Relaxed structures: P63/mmc CrSb(10-10) on Im-3m Nb(110)

2 cells of CrSb(10-10) on 6 of Nb(110), with [0001] along [1-1-1]; the film is strained by +3.7% and −3.0% in the plane and −0.4% along its normal. The learned potential PET-MAD placed the film on the substrate, for up to three pairs of terminations. DFT then relaxed up to 6 Å on each side of the interface, with the rest of the substrate held and the rest of the film rigid, and the same atoms of each slab alone.

The interface (16 Cr, 30 Nb and 16 Sb atoms), relaxed in r2SCAN+rVV10:
62
Lattice="-5.7058 0 0 0 -8.0692 0 0 0 38.4" pbc="T T F"
Nb -3.806 -5.383 7.001
Nb -0.953 -5.383 7.001
Nb -4.757 -2.694 7.001
Nb -1.904 -2.694 7.001
Nb -2.855 -0.004 7.001
Nb -0.003 -0.004 7.001
Nb -4.757 -6.726 9.226
Nb -1.904 -6.726 9.226
Nb -2.855 -4.036 9.226
Nb -0.002 -4.036 9.226
Nb -3.806 -1.346 9.226
Nb -0.953 -1.346 9.226
Nb -3.804 -5.38 11.573
Nb -0.951 -5.38 11.573
Nb -4.755 -2.69 11.573
Nb -1.902 -2.69 11.573
Nb -2.853 0 11.573
Nb 0 0 11.573
Nb -5.704 -4.03 13.782
Nb -2.854 -4.033 13.838
Nb -4.752 -6.732 13.886
Nb -1.916 -6.741 13.867
Nb -3.788 -1.323 13.868
Nb -0.952 -1.331 13.885
Nb -1.034 -5.3 16.005
Nb -4.667 -2.754 16.017
Nb -1.922 -2.734 16.236
Nb -5.7 -8.063 16.253
Nb -3.785 -5.326 16.254
Nb -2.852 0.001 16.25
Sb -5.601 -6.084 18.366
Sb -0.149 -1.974 18.362
Cr -1.559 -4.093 19.165
Cr -4.194 -3.966 19.171
Cr -1.552 -8.015 19.262
Cr -4.19 -0.046 19.253
Sb -2.907 -6.036 20.511
Sb -2.841 -2.023 20.512
Sb -0.018 -8.064 21.629
Sb -0.024 -4.029 21.577
Cr -4.315 -6.04 22.859
Cr -1.434 -6.042 22.856
Cr -4.313 -2.018 22.857
Cr -1.432 -2.018 22.859
Sb -2.874 -8.064 24.043
Sb -2.874 -4.029 24.043
Sb -0.021 -6.047 25.24
Sb -0.021 -2.012 25.24
Cr -4.3 -8.064 26.437
Cr -1.447 -8.064 26.437
Cr -4.3 -4.029 26.437
Cr -1.447 -4.029 26.437
Sb -2.874 -6.047 27.633
Sb -2.874 -2.012 27.633
Sb -0.021 -8.064 28.83
Sb -0.021 -4.029 28.83
Cr -4.3 -6.047 30.026
Cr -1.447 -6.047 30.026
Cr -4.3 -2.012 30.026
Cr -1.447 -2.012 30.026
Sb -2.874 -8.064 31.223
Sb -2.874 -4.029 31.223

The strained slab of P63/mmc CrSb(10-10) alone (16 Cr and 16 Sb atoms), relaxed in r2SCAN+rVV10:
32
Lattice="-5.7058 0 0 0 -8.0692 0 0 0 26.88" pbc="T T F"
Sb -0.034 -6.04 6.896
Sb -0.034 -2.005 6.896
Cr -4.338 -8.057 8.088
Cr -1.436 -8.057 8.087
Cr -4.338 -4.022 8.088
Cr -1.436 -4.022 8.087
Sb -2.887 -6.04 9.249
Sb -2.887 -2.005 9.249
Sb -0.035 -8.057 10.462
Sb -0.035 -4.022 10.462
Cr -4.311 -6.04 11.653
Cr -1.463 -6.04 11.654
Cr -4.311 -2.005 11.653
Cr -1.463 -2.005 11.654
Sb -2.887 -8.057 12.842
Sb -2.887 -4.022 12.842
Sb -0.035 -6.04 14.038
Sb -0.035 -2.005 14.038
Cr -4.314 -8.057 15.235
Cr -1.461 -8.057 15.235
Cr -4.314 -4.022 15.235
Cr -1.461 -4.022 15.235
Sb -2.887 -6.04 16.431
Sb -2.887 -2.005 16.431
Sb -0.035 -8.057 17.628
Sb -0.035 -4.022 17.628
Cr -4.314 -6.04 18.825
Cr -1.461 -6.04 18.825
Cr -4.314 -2.005 18.825
Cr -1.461 -2.005 18.825
Sb -2.887 -8.057 20.021
Sb -2.887 -4.022 20.021
